Relaxed crystal structures

CoAl2Si (I4/mmm), relaxed in r2SCAN:
{"group": "I4/mmm", "cell": {"a": 2.742, "c": 28.794}, "sites": [["Co", "4e", 0, 0, 0.0849], ["Al", "4e", 0, 0, 0.2136], ["Al", "4e", 0, 0, 0.3592], ["Si", "4e", 0, 0, 0.4592]]}

CoAl2Si (Pnma), relaxed in r2SCAN:
{"group": "Pnma", "cell": {"a": 6.383, "b": 7.378, "c": 4.596}, "sites": [["Co", "4c", 0.8542, 0.25, 0.9694], ["Si", "4c", -0.0125, 0.25, 0.4353], ["Al", "8d", 0.1587, 0.0581, 0.8461]]}

CoAl2Si (P21/c), relaxed in r2SCAN:
{"group": "P2_1/n", "cell": {"a": 4.654, "b": 6.529, "c": 7.053, "beta": 87.92}, "sites": [["Co", "4e", 0.9382, 0.8763, 0.2382], ["Al", "4e", 0.4199, 0.01, 0.2401], ["Si", "4e", 0.8625, 0.174, 0.0624], ["Al", "4e", 0.8718, 0.1695, 0.4489]]}

CoAl2Si (Cmcm), relaxed in r2SCAN:
{"group": "Cmcm", "cell": {"a": 3.96, "b": 14.057, "c": 4.078}, "sites": [["Co", "4c", 0, 0.1383, 0.25], ["Al", "4c", 0, 0.7508, 0.25], ["Si", "4c", 0, 0.5684, 0.25], ["Al", "4c", 0, 0.9411, 0.25]]}

CoAl2Si (Pna21), relaxed in r2SCAN:
{"group": "Pna2_1", "cell": {"a": 6.502, "b": 4.657, "c": 7.06}, "sites": [["Co", "4a", 0.8759, 0.936, 0.25], ["Al", "4a", 0.0083, 0.4208, 0.2478], ["Si", "4a", 0.1671, 0.8692, 0.0572], ["Al", "4a", 0.1744, 0.8689, 0.4464]]}

CoAl2Si (C2/m), relaxed in r2SCAN:
{"group": "C2/m", "cell": {"a": 8.327, "b": 8.096, "c": 6.827, "beta": 107.81}, "sites": [["Co", "8j", 0.1996, 0.2469, 0.789], ["Al", "4g", 0, 0.2873, 0], ["Al", "4i", 0.1722, 0, 0.0012], ["Al", "8j", 0.0962, 0.1961, 0.3842], ["Si", "4i", 0.2461, 0, 0.668], ["Si", "4i", 0.3629, 0, 0.3703]]}

CoAl2Si (C2/m), relaxed in r2SCAN:
{"group": "C2/m", "cell": {"a": 8.278, "b": 8.088, "c": 6.74, "beta": 108.9}, "sites": [["Co", "8j", 0.202, 0.2513, 0.8071], ["Al", "4g", 0, 0.328, 0], ["Si", "4i", 0.1481, 0, -0.0111], ["Al", "8j", 0.0967, 0.1847, 0.3793], ["Al", "4i", 0.28, 0, 0.6884], ["Si", "4i", 0.3765, 0, 0.3459]]}

CoAl2Ge (C2/m), no spin, relaxed in r2SCAN:
{"group": "C2/m", "cell": {"a": 8.397, "b": 8.436, "c": 6.776, "beta": 109.21}, "sites": [["Co", "8j", 0.2005, 0.2423, 0.8009], ["Al", "4g", 0, 0.329, 0], ["Ge", "4i", 0.1392, 0, -0.0335], ["Al", "8j", 0.0998, 0.1896, 0.385], ["Al", "4i", 0.2861, 0, 0.6883], ["Ge", "4i", 0.3695, 0, 0.3386]]}

CoAl2Ge (C2/m), no spin, relaxed in r2SCAN:
{"group": "C2/m", "cell": {"a": 8.358, "b": 8.46, "c": 6.913, "beta": 107.5}, "sites": [["Co", "8j", 0.199, 0.2476, 0.7918], ["Al", "4g", 0, 0.2744, 0], ["Al", "4i", 0.1662, 0, -0.0033], ["Al", "8j", 0.0966, 0.1977, 0.3834], ["Ge", "4i", 0.237, 0, 0.6647], ["Ge", "4i", 0.3676, 0, 0.3558]]}

CoAl2Si (P-3c1), relaxed in r2SCAN:
{"group": "P-3c1", "cell": {"a": 6.903, "c": 7.586}, "sites": [["Co", "6f", 0.336, 0, 0.25], ["Al", "12g", 0.0802, 0.3881, 0.5769], ["Si", "2a", 0, 0, 0.25], ["Si", "4d", "1/3", "2/3", 0.3225]]}

CoAl2Si (P212121), relaxed in r2SCAN:
{"group": "P2_12_12_1", "cell": {"a": 6.497, "b": 7.038, "c": 4.693}, "sites": [["Co", "4a", 0.8712, 0.2614, 0.6901], ["Al", "4a", 0.0054, 0.2617, 0.1713], ["Si", "4a", 0.1608, 0.06, 0.607], ["Al", "4a", 0.1736, 0.4467, 0.6223]]}

CoAl2Si (C2/m), relaxed in r2SCAN:
{"group": "C2/m", "cell": {"a": 7.943, "b": 8.615, "c": 6.705, "beta": 108.14}, "sites": [["Co", "8j", 0.1932, 0.2386, 0.7798], ["Al", "4g", 0, 0.3071, 0], ["Al", "4i", 0.1585, 0, -0.0292], ["Si", "8j", 0.1039, 0.1867, 0.3883], ["Al", "4i", 0.2856, 0, 0.6694], ["Al", "4i", 0.3786, 0, 0.3335]]}

FeAl2Si (P21/c), no spin, relaxed in r2SCAN:
{"group": "P2_1/n", "cell": {"a": 4.539, "b": 6.687, "c": 7.113, "beta": 86.34}, "sites": [["Fe", "4e", 0.9268, 0.872, 0.2399], ["Al", "4e", 0.4175, 0.0162, 0.251], ["Si", "4e", 0.8796, 0.1641, 0.0637], ["Al", "4e", 0.9031, 0.1726, 0.44]]}

FeAl2Si (P63/mmc), no spin, relaxed in r2SCAN:
{"group": "P6_3/mmc", "cell": {"a": 3.975, "c": 7.669}, "sites": [["Fe", "2c", "1/3", "2/3", 0.25], ["Al", "4f", "1/3", "2/3", 0.5811], ["Si", "2b", 0, 0, 0.25]]}

CoAl2Si (P21/m), relaxed in r2SCAN:
{"group": "P2_1/m", "cell": {"a": 4.62, "b": 7.418, "c": 6.616, "beta": 109.99}, "sites": [["Co", "2e", 0.1071, 0.25, 0.0733], ["Co", "2e", 0.7122, 0.25, 0.6428], ["Al", "2e", 0.1238, 0.25, 0.4837], ["Al", "2e", 0.5401, 0.25, 0.9491], ["Al", "4f", 0.4777, 0.5624, 0.6811], ["Si", "4f", 0.0513, 0.025, 0.8229]]}

CoAl2Si (Cmc21), relaxed in r2SCAN:
{"group": "Cmc2_1", "cell": {"a": 3.589, "b": 8.352, "c": 7.173}, "sites": [["Co", "4a", 0, 0.2768, 0.25], ["Al", "4a", 0, 0.5632, 0.2527], ["Si", "4a", 0, 0.8435, 0.0524], ["Al", "4a", 0, 0.8611, 0.4515]]}
